Relaxed structures: GaTaO4

In GaTaO4, every Ta atom was replaced by V or Sb. Each began in the structure of GaTaO4, and the atoms and the lattice relaxed within its symmetry.

GaTaO4 (P2/c), relaxed in r2SCAN (VASP):
{"group": "P2/c", "cell": {"a": 4.602, "b": 5.586, "c": 4.978, "beta": 90.53}, "sites": [["Ga", "2e", 0, 0.1615, 0.75], ["O", "4g", 0.229, 0.1136, 0.4203], ["O", "4g", 0.2719, 0.3862, 0.9193], ["Ta", "2f", 0.5, 0.3206, 0.25]]}

GaTaO4 (P2/c), relaxed in LAK (VASP):
{"group": "P2/c", "cell": {"a": 4.629, "b": 5.63, "c": 5.012, "beta": 90.47}, "sites": [["Ga", "2e", 0, 0.1638, 0.75], ["O", "4g", 0.2291, 0.1136, 0.4195], ["O", "4g", 0.2729, 0.3857, 0.9206], ["Ta", "2f", 0.5, 0.3184, 0.25]]}

GaTaO4 (P2/c), relaxed in SCAN+rVV10 (VASP):
{"group": "P2/c", "cell": {"a": 4.58, "b": 5.569, "c": 4.957, "beta": 90.63}, "sites": [["Ga", "2e", 0, 0.1619, 0.75], ["O", "4g", 0.2298, 0.1128, 0.4201], ["O", "4g", 0.2712, 0.3866, 0.9197], ["Ta", "2f", 0.5, 0.3189, 0.25]]}

GaVO4 (P2/c), relaxed in SCAN+rVV10 (VASP):
{"group": "P2/c", "cell": {"a": 4.435, "b": 5.451, "c": 4.755, "beta": 90.39}, "sites": [["Ga", "2e", 0, 0.175, 0.75], ["O", "4g", 0.2386, 0.1212, 0.0941], ["O", "4g", 0.2776, 0.3893, 0.5676], ["V", "2f", 0.5, 0.322, 0.25]]}

GaSbO4 (P2/c), relaxed in PBEsol (VASP):
{"group": "P2/c", "cell": {"a": 4.559, "b": 5.571, "c": 5.041, "beta": 90.66}, "sites": [["Ga", "2e", 0, 0.1547, 0.75], ["O", "4g", 0.2296, 0.1075, 0.0766], ["O", "4g", 0.2673, 0.3909, 0.5796], ["Sb", "2f", 0.5, 0.3305, 0.25]]}

GaSbO4 (P2/c), relaxed in LAK (VASP):
{"group": "P2/c", "cell": {"a": 4.571, "b": 5.593, "c": 5.061, "beta": 90.89}, "sites": [["Ga", "2e", 0, 0.1541, 0.75], ["O", "4g", 0.2294, 0.1115, 0.0795], ["O", "4g", 0.2711, 0.3898, 0.5787], ["Sb", "2f", 0.5, 0.3326, 0.25]]}

GaSbO4 (P2/c), relaxed in SCAN+rVV10 (VASP):
{"group": "P2/c", "cell": {"a": 4.533, "b": 5.547, "c": 5.013, "beta": 90.54}, "sites": [["Ga", "2e", 0, 0.1546, 0.75], ["O", "4g", 0.2299, 0.1091, 0.0781], ["O", "4g", 0.2684, 0.3905, 0.5802], ["Sb", "2f", 0.5, 0.3309, 0.25]]}

GaVO4 (P2/c), held on the lattice of GaTaO4, relaxed in r2SCAN (VASP):
{"group": "P2/c", "cell": {"a": 4.602, "b": 5.587, "c": 4.978, "beta": 90.52}, "sites": [["Ga", "2e", 0, 0.1775, 0.75], ["O", "4g", 0.2391, 0.1278, 0.4011], ["O", "4g", 0.284, 0.382, 0.9346], ["V", "2f", 0.5, 0.3188, 0.25]]}

GaVO4 (P2/c), held on the lattice of GaTaO4, relaxed in PBEsol (VASP):
{"group": "P2/c", "cell": {"a": 4.601, "b": 5.581, "c": 4.973, "beta": 90.5}, "sites": [["Ga", "2e", 0, 0.1793, 0.75], ["O", "4g", 0.239, 0.1281, 0.4], ["O", "4g", 0.2849, 0.3829, 0.934], ["V", "2f", 0.5, 0.3193, 0.25]]}

GaVO4 (P2/c), held on the lattice of GaTaO4, relaxed in SCAN+rVV10 (VASP):
{"group": "P2/c", "cell": {"a": 4.581, "b": 5.572, "c": 4.953, "beta": 90.61}, "sites": [["Ga", "2e", 0, 0.1761, 0.75], ["O", "4g", 0.2386, 0.1267, 0.4018], ["O", "4g", 0.2835, 0.3829, 0.9338], ["V", "2f", 0.5, 0.3187, 0.25]]}
